Relaxed structures from a DFT study of these cases:
- H2O adsorbed on a full inhibitor layer of hexanethiol (bound by HexSH → C6H13S* + ½ H2; 6.1 per nm²) on bare W(110)
- the reaction C6H13S* + H2O → HexSH + OH* at a full inhibitor layer of hexanethiol (bound by HexSH → C6H13S* + ½ H2; 6.1 per nm²) on bare W(110)

They can include metastable forms and reference structures, such as a clean host or a free molecule. Learned potentials proposed many of the starting structures, and made any amorphous part.

A slab (C54H119OS9W84), relaxed in r2SCAN+rVV10 with the first 42 atoms held:
267
Lattice="12.9382 0 0 -5.9863 11.47 0 0 0 32.5" pbc="T T F"
W 3.862 0.273 6
W 11.586 0.819 6
W 6.373 1.365 6
W 1.159 1.912 6
W 8.883 2.458 6
W 3.669 3.004 6
W -1.545 3.55 6
W 6.179 4.096 6
W 0.965 4.643 6
W 8.69 5.189 6
W 3.476 5.735 6
W -1.738 6.281 6
W 5.986 6.827 6
W 0.772 7.374 6
W 8.497 7.92 6
W 3.283 8.466 6
W -1.931 9.012 6
W 5.793 9.558 6
W 0.579 10.104 6
W -4.635 10.651 6
W 3.09 11.197 6
W 0 0 8.235
W 7.724 0.546 8.235
W 2.51 1.092 8.235
W 10.235 1.639 8.235
W 5.021 2.185 8.235
W -0.193 2.731 8.235
W 7.531 3.277 8.235
W 2.317 3.823 8.235
W 10.042 4.37 8.235
W 4.828 4.916 8.235
W -0.386 5.462 8.235
W 7.338 6.008 8.235
W 2.124 6.554 8.235
W -3.09 7.101 8.235
W 4.635 7.647 8.235
W -0.579 8.193 8.235
W 7.145 8.739 8.235
W 1.931 9.285 8.235
W -3.283 9.832 8.235
W 4.441 10.378 8.235
W -0.772 10.924 8.235
W -1.752 6.289 10.444
W 5.992 6.82 10.449
W -1.926 9.011 10.449
W 0.57 10.105 10.447
W 3.856 0.275 10.452
W 11.59 0.836 10.475
W 6.382 1.365 10.454
W 1.179 1.924 10.484
W 8.88 2.455 10.475
W 3.681 2.998 10.451
W -1.541 3.548 10.505
W 6.178 4.1 10.456
W 0.962 4.645 10.491
W 8.698 5.184 10.458
W 3.475 5.729 10.5
W 0.767 7.372 10.497
W 8.487 7.933 10.452
W 3.28 8.466 10.483
W 5.779 9.55 10.491
W -4.633 10.658 10.466
W 3.089 11.191 10.496
W 7.719 0.544 12.622
W 2.526 1.084 12.637
W 5.034 2.19 12.619
W 10.016 4.38 12.62
W 4.831 4.917 12.625
W 7.348 6.018 12.626
W 2.13 6.571 12.611
W -3.09 7.122 12.634
W -0.586 8.187 12.624
W 7.158 8.739 12.623
W -3.265 9.83 12.645
W 4.489 10.457 12.629
W -0.777 10.935 12.628
W -0.19 2.685 12.674
W 7.531 3.288 12.659
W -0.421 5.503 12.749
W -5.941 11.464 12.665
W 10.236 1.663 12.793
W 2.361 3.804 12.777
W 4.674 7.648 12.77
W 1.907 9.323 12.76
S 3.609 9.028 14.445
S 3.523 2.398 14.517
S 1.253 5.143 14.467
S -2.291 5.854 14.534
S 5.804 6.234 14.508
S 0.091 9.659 14.512
S -4.846 10.139 14.487
S 8.255 1.944 14.559
S 11.559 2.413 14.748
H 11.543 0.139 15.624
H 6.353 0.989 15.728
H 7.92 8.066 15.733
H 3.495 0.381 15.835
H 5.642 4.223 15.83
H 8.694 5.208 15.776
H -1.728 8.679 15.76
C 11.913 1.094 16.006
C 7.39 1.175 16.024
H 1.985 1.29 16.017
C 3.073 1.374 16.019
H 10.046 4.081 16.048
C 9.76 5.135 16.014
H 4.168 5.2 15.96
C 5.261 5.234 15.999
H -0.218 7.786 16.018
C -0.664 8.785 15.992
H 6.511 9.12 15.999
C 7.603 9.087 15.967
H 0.061 1.029 16.096
H -0.283 4.39 16.121
H 3.549 7.355 16.135
H 2.052 8.3 16.087
C 3.14 8.366 16.123
H 7.886 0.21 16.161
H 1.223 3.463 16.159
C 0.805 4.472 16.153
H 6.816 2.894 17.185
C -4.703 9.627 17.236
H -3.61 9.55 17.16
H 3.234 10.208 17.237
H -0.929 10.54 17.197
H 10.19 1.35 17.263
C 11.274 1.5 17.323
C 3.6 2.022 17.284
H 4.695 2.04 17.256
C 7.525 2.061 17.251
H 8.518 2.523 17.263
H 3.281 3.072 17.319
C 1.273 5.281 17.337
H 2.363 5.382 17.332
H 6.888 5.833 17.258
C -2.784 5.877 17.276
C 5.792 5.87 17.27
H -1.692 5.992 17.306
H 0.867 6.298 17.289
H -3.191 6.895 17.253
H 5.532 6.936 17.284
C 3.619 9.183 17.301
H 4.712 9.262 17.285
C -0.399 9.581 17.255
H 0.667 9.834 17.315
H -4.927 10.695 17.325
H 11.424 2.578 17.47
H 7.999 7.843 18.437
H 3.43 0.259 18.519
C 11.831 0.776 18.541
C 3.122 1.312 18.545
H 5.517 4.14 18.529
H 10.124 4.139 18.538
H 8.613 5.016 18.523
H 4.169 5.249 18.541
C 5.266 5.207 18.538
C 9.702 5.152 18.539
H -1.875 8.593 18.484
C -0.807 8.835 18.521
C 7.746 8.909 18.491
H 6.649 8.951 18.521
H 5.675 11.165 18.456
H 8.024 0.446 18.572
H 6.32 0.842 18.571
H -0.018 0.912 18.564
H 2.025 1.297 18.553
C 7.321 1.291 18.551
H 1.207 3.571 18.646
H -0.277 4.5 18.613
C 0.816 4.598 18.627
H 3.533 7.493 18.63
H -0.288 7.869 18.552
H 2.067 8.446 18.6
C 3.162 8.525 18.602
C 11.244 1.293 19.847
C 3.622 1.965 19.827
H 4.719 1.956 19.839
C 7.532 2.141 19.798
H 8.525 2.604 19.757
H 3.331 3.024 19.835
H 6.82 2.975 19.802
H 6.895 5.789 19.819
C -2.827 5.866 19.82
C 5.799 5.851 19.811
H -1.741 6.029 19.816
H -3.276 6.867 19.841
H 5.564 6.924 19.804
H -3.544 9.446 19.774
C -4.64 9.511 19.777
C -0.5 9.61 19.797
H 0.561 9.892 19.81
H 3.245 10.285 19.844
H -4.874 10.581 19.803
H -1.056 10.557 19.793
H 10.163 1.106 19.864
H 11.365 2.385 19.882
C 1.241 5.321 19.896
H 2.332 5.433 19.907
H 0.839 6.343 19.888
C 3.612 9.251 19.861
H 4.707 9.321 19.869
H 0.028 0.858 21.039
H 7.989 7.777 21.016
H -1.888 8.535 21.04
C 7.752 8.847 21.035
H 6.657 8.902 21.019
H 3.353 0.222 21.058
H 8.12 0.525 21.083
C 11.885 0.685 21.085
H 6.409 0.872 21.124
H 1.999 1.322 21.073
C 3.094 1.286 21.084
C 7.396 1.35 21.093
H 5.47 4.147 21.078
H 10.187 4.11 21.052
H -0.301 4.498 21.144
H 8.639 4.916 21.065
C 9.72 5.102 21.078
C 5.247 5.219 21.082
H 4.153 5.29 21.072
H 3.517 7.53 21.14
H -0.267 7.893 21.067
H 2.047 8.473 21.107
C 3.139 8.559 21.133
C -0.834 8.831 21.062
H 5.767 11.067 21.063
H 1.191 3.584 21.159
C 0.79 4.606 21.163
C 7.605 2.197 22.342
H 8.591 2.666 22.334
C -4.665 9.47 22.322
C -0.545 9.609 22.338
C 11.337 1.244 22.389
C 3.609 1.918 22.37
H 4.702 1.875 22.413
H 11.488 2.326 22.445
H 3.324 2.971 22.434
H 6.868 3.004 22.397
C 1.217 5.322 22.438
C -2.835 5.816 22.367
H 6.877 5.763 22.409
C 5.789 5.854 22.356
H -1.757 5.993 22.412
H -3.329 6.789 22.441
H 5.547 6.919 22.397
C 3.569 9.274 22.406
H -3.575 9.407 22.378
H 0.51 9.895 22.393
H 3.175 10.293 22.439
H -4.935 10.528 22.381
H -1.139 10.528 22.366
H 10.264 1.056 22.476
H 2.305 5.409 22.496
H 0.81 6.337 22.474
H 4.659 9.346 22.471
H 9.824 5.234 23.247
H 5.372 5.382 23.249
H -0.787 9.021 23.227
H 7.866 8.971 23.204
H 11.821 0.793 23.257
H 3.206 1.411 23.251
H 7.518 1.604 23.254
H 0.876 4.795 23.33
H 3.218 8.752 23.299
H -0.31 11.107 24.333
H 5.242 1.075 24.516
O 5.79 0.394 24.914

A slab (C54H119OS9W84), relaxed in r2SCAN+rVV10 with the first 42 atoms held:
267
Lattice="12.9382 0 0 -5.9863 11.47 0 0 0 32.5" pbc="T T F"
W 3.862 0.273 6
W 11.586 0.819 6
W 6.373 1.365 6
W 1.159 1.912 6
W 8.883 2.458 6
W 3.669 3.004 6
W -1.545 3.55 6
W 6.179 4.096 6
W 0.965 4.643 6
W 8.69 5.189 6
W 3.476 5.735 6
W -1.738 6.281 6
W 5.986 6.827 6
W 0.772 7.374 6
W 8.497 7.92 6
W 3.283 8.466 6
W -1.931 9.012 6
W 5.793 9.558 6
W 0.579 10.104 6
W -4.635 10.651 6
W 3.09 11.197 6
W 0 0 8.235
W 7.724 0.546 8.235
W 2.51 1.092 8.235
W 10.235 1.639 8.235
W 5.021 2.185 8.235
W -0.193 2.731 8.235
W 7.531 3.277 8.235
W 2.317 3.823 8.235
W 10.042 4.37 8.235
W 4.828 4.916 8.235
W -0.386 5.462 8.235
W 7.338 6.008 8.235
W 2.124 6.554 8.235
W -3.09 7.101 8.235
W 4.635 7.647 8.235
W -0.579 8.193 8.235
W 7.145 8.739 8.235
W 1.931 9.285 8.235
W -3.283 9.832 8.235
W 4.441 10.378 8.235
W -0.772 10.924 8.235
W -1.76 6.299 10.438
W 3.861 0.274 10.462
W 11.592 0.834 10.47
W 6.385 1.362 10.461
W 1.181 1.929 10.485
W 8.876 2.461 10.466
W 3.688 3.001 10.456
W -1.537 3.551 10.478
W 6.182 4.096 10.464
W 0.963 4.65 10.482
W 8.698 5.181 10.461
W 3.476 5.735 10.521
W 5.994 6.826 10.463
W 0.776 7.369 10.48
W 8.488 7.931 10.458
W 3.278 8.462 10.49
W -1.932 9.016 10.459
W 5.786 9.552 10.488
W 0.568 10.117 10.454
W -4.633 10.66 10.475
W 3.099 11.191 10.463
W 0.041 0.015 12.648
W 2.533 1.086 12.636
W 10.265 1.651 12.642
W 5.038 2.178 12.618
W 10.016 4.378 12.644
W 4.862 4.903 12.638
W -0.416 5.532 12.609
W 7.35 6.01 12.62
W -0.615 8.194 12.648
W 7.15 8.735 12.644
W 1.936 9.331 12.6
W 7.74 0.524 12.665
W -0.199 2.731 12.715
W 7.546 3.25 12.691
W 2.108 6.542 12.743
W -3.092 7.108 12.665
W -3.288 9.829 12.653
W 4.475 10.429 12.671
W -0.772 10.907 12.672
W 2.39 3.798 12.756
W 4.692 7.65 12.763
S 1.017 4.923 14.418
S 2.911 8.085 14.418
S 3.518 2.429 14.521
S 5.858 6.313 14.523
S -4.917 10.183 14.492
S 7.997 1.88 14.71
S 11.377 2.421 14.706
S -2.535 5.779 14.657
S -0.268 9.558 14.685
H 10.113 0.136 14.986
H 3.291 10.334 14.976
O 4.222 10.634 14.997
H 5.792 1.47 15.695
H 4.067 5.134 15.715
H 8.225 5.438 15.714
H -2.464 9.287 15.74
H 12.025 0.283 15.772
H 3.419 0.419 15.848
H 1.853 1.24 15.829
H 5.612 4.27 15.815
H 7.766 8.15 15.794
H 6.294 9.154 15.842
C 5.137 5.249 15.91
C 7.383 9.163 15.945
C 2.926 1.387 15.966
C 6.819 1.355 16.049
H -0.484 4.075 15.999
C 9.254 5.225 16.015
C -1.442 9.037 16.034
C 11.9 1.309 16.113
H 9.386 4.141 16.061
C 0.576 4.309 16.129
H 1.369 7.641 16.128
H -1.365 7.946 16.076
H 7.004 0.284 16.175
H 1.137 3.38 16.213
C 2.455 7.738 16.172
H -0.057 1.682 16.413
H 2.894 6.765 16.389
H 9.949 1.033 17.002
H 2.398 9.737 16.98
H 3.961 8.947 17.143
C 5.443 5.943 17.225
H 0.254 6.143 17.207
H 5.085 6.979 17.183
C 2.88 8.775 17.194
C 10.922 1.462 17.266
C 3.275 2.075 17.272
C 7.119 2.12 17.331
H 2.907 3.108 17.261
H 6.592 3.081 17.325
C 0.775 5.188 17.336
C 9.652 5.894 17.319
H 6.53 6.014 17.338
H -3.622 6.938 17.321
C -1.005 9.677 17.343
H -4.005 9.773 17.301
C 7.838 9.768 17.259
H -5.409 10.817 17.307
H 4.363 2.154 17.359
H 8.184 2.374 17.363
H 10.743 2.534 17.422
H -2.19 5.937 17.379
H 0.091 9.741 17.363
H -1.355 10.715 17.383
H 1.832 5.414 17.492
H 1.615 1.299 18.399
H 3.754 5.24 18.373
C 4.849 5.253 18.449
H 7.574 7.968 18.425
H 6.182 9.027 18.421
H 3.053 0.315 18.503
C 2.707 1.356 18.49
H 5.152 4.201 18.468
H -0.849 4.332 18.479
H 8.044 5.056 18.506
C 7.28 9.024 18.47
H 5.446 11.225 18.485
H 7.394 0.432 18.626
C 11.43 0.849 18.565
H 5.739 0.982 18.56
C 6.775 1.34 18.596
H 0.667 3.463 18.628
H 9.53 4.144 18.557
C 0.235 4.472 18.577
C 9.134 5.167 18.556
H -1.022 7.913 18.569
H 1.39 8.161 18.622
C 2.48 8.283 18.583
H -2.545 8.763 18.562
C -1.461 8.92 18.585
H -0.462 1.147 18.712
H 2.895 7.279 18.732
H 9.596 0.945 19.699
H 4.995 6.99 19.719
C 2.926 9.16 19.745
H 4.015 9.301 19.705
H 2.487 10.162 19.655
C 10.637 1.278 19.791
C 3.075 2.034 19.802
H 10.607 2.375 19.828
H 2.731 3.078 19.785
C 5.265 5.927 19.751
H 6.36 5.906 19.829
H 0.111 6.219 19.832
C 7.731 9.627 19.795
H -5.479 10.688 19.822
H 4.167 2.084 19.891
C 6.99 2.148 19.869
H 8.011 2.545 19.883
H 6.335 3.028 19.855
C 0.551 5.214 19.867
H 1.636 5.369 19.934
C 9.52 5.861 19.855
H -2.329 5.999 19.883
H 9.096 6.874 19.868
H -4.112 9.601 19.854
C -1.074 9.628 19.877
H 0.004 9.84 19.871
H -1.564 10.609 19.912
H 1.406 1.306 20.932
H 3.566 5.351 20.935
H 6.048 8.96 20.949
H 2.815 0.283 21.023
C 2.497 1.332 21.022
H 4.885 4.213 20.991
C 4.659 5.284 20.992
H 7.402 7.861 20.981
C 7.142 8.926 21.011
C 11.233 0.75 21.089
H 5.738 0.905 21.103
H 12.295 1.02 21.12
C 6.738 1.352 21.142
H 0.482 3.472 21.119
H 9.519 4.103 21.086
H -1.018 4.375 21.074
C 0.072 4.489 21.117
H 7.99 4.942 21.055
C 9.074 5.105 21.099
H 2.95 7.527 21.134
H -0.911 7.877 21.109
H 1.446 8.413 21.11
C 2.535 8.539 21.083
H -2.499 8.597 21.114
C -1.431 8.842 21.132
H 5.214 11.125 21.078
H 7.435 0.504 21.172
H 9.483 1.027 22.337
C 10.545 1.277 22.338
C 2.892 1.99 22.336
C 5.147 5.911 22.291
H 4.918 6.979 22.325
C 2.989 9.338 22.295
H 4.077 9.445 22.316
C 7.601 9.531 22.331
H 2.564 10.344 22.288
C 6.88 2.187 22.407
H 10.629 2.366 22.4
H 2.578 3.038 22.36
H 6.149 2.999 22.425
C 0.47 5.208 22.399
H 6.231 5.807 22.393
C 9.438 5.811 22.397
H 0.053 6.218 22.431
H -4.249 9.481 22.429
C -1.092 9.582 22.418
H 7.317 10.584 22.398
H 3.976 1.97 22.475
H 7.87 2.644 22.468
H 1.558 5.306 22.47
H -2.42 5.962 22.472
H 8.966 6.796 22.455
H -0.027 9.822 22.465
H -1.642 10.525 22.485
H 10.983 0.857 23.246
H 2.437 1.486 23.192
H 4.684 5.441 23.161
H 2.686 8.856 23.227
H 7.165 9.01 23.186
H 6.731 1.587 23.307
H 0.124 4.675 23.287
H 9.119 5.238 23.27
H -1.342 8.989 23.301

A slab (C54H117S9W84), relaxed in r2SCAN+rVV10 with the first 42 atoms held:
264
Lattice="12.9382 0 0 -5.9863 11.47 0 0 0 32.5" pbc="T T F"
W 3.862 0.273 6
W 11.586 0.819 6
W 6.373 1.365 6
W 1.159 1.912 6
W 8.883 2.458 6
W 3.669 3.004 6
W -1.545 3.55 6
W 6.179 4.096 6
W 0.965 4.643 6
W 8.69 5.189 6
W 3.476 5.735 6
W -1.738 6.281 6
W 5.986 6.827 6
W 0.772 7.374 6
W 8.497 7.92 6
W 3.283 8.466 6
W -1.931 9.012 6
W 5.793 9.558 6
W 0.579 10.104 6
W -4.635 10.651 6
W 3.09 11.197 6
W 0 0 8.235
W 7.724 0.546 8.235
W 2.51 1.092 8.235
W 10.235 1.639 8.235
W 5.021 2.185 8.235
W -0.193 2.731 8.235
W 7.531 3.277 8.235
W 2.317 3.823 8.235
W 10.042 4.37 8.235
W 4.828 4.916 8.235
W -0.386 5.462 8.235
W 7.338 6.008 8.235
W 2.124 6.554 8.235
W -3.09 7.101 8.235
W 4.635 7.647 8.235
W -0.579 8.193 8.235
W 7.145 8.739 8.235
W 1.931 9.285 8.235
W -3.283 9.832 8.235
W 4.441 10.378 8.235
W -0.772 10.924 8.235
W -1.752 6.289 10.444
W 5.992 6.819 10.449
W -1.926 9.011 10.45
W 0.568 10.104 10.445
W 3.856 0.274 10.452
W 11.593 0.835 10.473
W 6.38 1.365 10.454
W 1.178 1.924 10.485
W 8.881 2.456 10.476
W 3.681 2.998 10.453
W -1.54 3.546 10.506
W 6.178 4.1 10.457
W 0.96 4.646 10.492
W 8.7 5.183 10.457
W 3.476 5.728 10.5
W 0.767 7.372 10.496
W 8.487 7.932 10.452
W 3.28 8.466 10.483
W 5.779 9.55 10.491
W -4.633 10.657 10.466
W 3.09 11.193 10.496
W 7.708 0.54 12.613
W 2.524 1.082 12.637
W 5.03 2.188 12.623
W 10.02 4.387 12.626
W 4.833 4.918 12.628
W 7.349 6.018 12.628
W 2.136 6.576 12.61
W -3.088 7.12 12.635
W -0.585 8.188 12.625
W 7.157 8.735 12.622
W -3.267 9.831 12.643
W 4.491 10.461 12.628
W -0.778 10.934 12.631
W -0.186 2.679 12.677
W 7.53 3.292 12.655
W -0.418 5.501 12.744
W -5.942 11.464 12.666
W 10.228 1.671 12.798
W 2.361 3.805 12.777
W 4.674 7.648 12.767
W 1.906 9.323 12.76
S 3.613 9.032 14.443
S 8.29 1.926 14.528
S 3.502 2.403 14.52
S 1.264 5.172 14.454
S -2.297 5.86 14.545
S 5.82 6.227 14.518
S 0.085 9.659 14.518
S -4.85 10.125 14.486
S 11.53 2.451 14.752
H 12.339 0.332 15.687
H 3.373 0.375 15.822
H 6.434 1.104 15.835
H 5.774 4.19 15.813
H 8.67 5.269 15.786
H 7.963 8.071 15.763
H -1.756 8.733 15.772
H 7.886 0.105 16.043
H 10.627 0.633 16.009
C 7.512 1.133 16.024
C 11.622 1.088 16.014
H 1.892 1.338 15.985
C 2.985 1.381 16.007
H 9.984 4.095 16.046
H 4.25 5.085 15.974
C 5.34 5.177 16
C 9.732 5.158 16.022
H -0.276 7.788 16.018
C -0.688 8.801 15.999
H 6.509 9.075 15.983
C 7.603 9.083 15.975
H -0.234 4.451 16.149
H 3.615 7.357 16.127
H 2.082 8.244 16.079
C 3.168 8.352 16.118
H 1.279 3.54 16.176
C 0.854 4.544 16.158
H 4.624 2.015 17.238
H 7.457 2.915 17.223
H 6.942 5.872 17.245
H -3.654 9.639 17.19
C -4.75 9.666 17.246
H 3.177 10.187 17.241
H -0.861 10.571 17.202
C 7.887 1.906 17.274
C 3.528 2.001 17.28
H 8.975 2.046 17.3
H 3.219 3.052 17.338
C 1.337 5.377 17.322
H 2.427 5.487 17.294
C 5.847 5.82 17.276
C -2.783 5.873 17.291
H -1.69 5.968 17.309
H 0.921 6.389 17.267
H -3.171 6.899 17.29
H 5.503 6.861 17.327
C 3.614 9.184 17.297
H 4.701 9.322 17.275
C -0.387 9.582 17.264
H 0.691 9.773 17.328
H -5.023 10.726 17.319
C 11.954 1.691 17.368
H 0.086 1.923 17.417
H 11.441 2.658 17.461
H 3.394 0.225 18.502
H 10.485 0.633 18.533
H 6.352 1.066 18.54
C 3.065 1.271 18.537
H 5.76 4.045 18.503
H 10.127 4.124 18.538
H 4.304 5.012 18.544
H 8.618 5.003 18.537
C 5.4 5.081 18.534
C 9.707 5.138 18.55
H 8.018 7.883 18.457
H -1.923 8.694 18.496
C -0.84 8.863 18.53
H 6.615 8.924 18.514
C 7.713 8.937 18.5
H 6.065 11.319 18.507
H 7.868 0.197 18.576
C 11.565 0.831 18.564
H 1.968 1.235 18.551
C 7.44 1.208 18.553
H -0.18 4.59 18.632
C 0.911 4.707 18.629
H 3.614 7.485 18.619
H -0.387 7.863 18.558
H 2.107 8.372 18.605
C 3.198 8.5 18.599
H 1.315 3.687 18.655
C 3.561 1.925 19.821
H 4.659 1.945 19.823
C 7.847 1.952 19.818
H 8.934 2.108 19.816
H 3.249 2.977 19.839
H 7.405 2.957 19.813
C -2.816 5.842 19.834
C 5.872 5.752 19.818
H 6.968 5.803 19.824
H -1.731 6.012 19.823
H 5.53 6.796 19.831
C -4.719 9.567 19.792
H -3.621 9.567 19.795
C -0.476 9.614 19.806
H 0.604 9.81 19.818
H 3.205 10.255 19.848
H -5.013 10.625 19.82
H -0.953 10.603 19.799
C 11.924 1.513 19.879
H 0.07 1.681 19.914
H 11.473 2.515 19.896
C 1.342 5.445 19.887
H 2.433 5.566 19.889
H 0.931 6.462 19.879
H -3.269 6.841 19.867
C 3.626 9.242 19.856
H 4.715 9.374 19.851
H 8.004 7.813 21.019
H 6.608 8.859 21.022
C 7.705 8.868 21.043
H 3.369 0.177 21.059
H 7.894 0.222 21.089
H 10.404 0.604 21.095
C 11.491 0.747 21.12
H 6.36 1.052 21.083
H 1.966 1.214 21.069
C 3.062 1.229 21.081
C 7.443 1.222 21.092
H 5.724 4.002 21.058
H 10.228 4.083 21.06
H -0.184 4.607 21.146
H 8.668 4.865 21.081
H 4.294 5.001 21.066
C 5.389 5.046 21.078
C 9.746 5.068 21.09
H 3.614 7.505 21.119
H -0.388 7.881 21.068
H 2.114 8.399 21.127
C 3.203 8.522 21.131
H -1.945 8.666 21.057
C -0.868 8.867 21.074
H 5.937 11.211 21.095
H 1.315 3.709 21.151
C 0.907 4.727 21.158
C -4.752 9.512 22.336
C 11.888 1.447 22.413
C 3.55 1.884 22.366
H 4.642 1.882 22.421
C 7.84 1.958 22.364
H 8.922 2.109 22.408
H 3.224 2.927 22.423
H 7.371 2.945 22.412
C 1.333 5.443 22.433
C 5.861 5.716 22.361
H 6.952 5.738 22.417
C -2.814 5.786 22.378
H -1.738 5.974 22.422
H 5.511 6.75 22.416
C 3.636 9.234 22.405
H 4.724 9.338 22.45
H -3.66 9.502 22.4
C -0.499 9.608 22.351
H 0.578 9.787 22.405
H -5.072 10.555 22.398
H -0.993 10.583 22.398
H 0.035 1.565 22.48
H 11.452 2.449 22.468
H 2.421 5.546 22.483
H 0.91 6.45 22.48
H -3.316 6.755 22.451
H 3.212 10.24 22.46
H 3.171 1.366 23.249
H 5.493 5.191 23.246
H -0.79 9.044 23.24
H 7.797 8.99 23.213
H 11.558 0.89 23.292
H 7.542 1.405 23.258
H 1.007 4.902 23.324
H 9.851 5.202 23.259
H 3.316 8.688 23.295
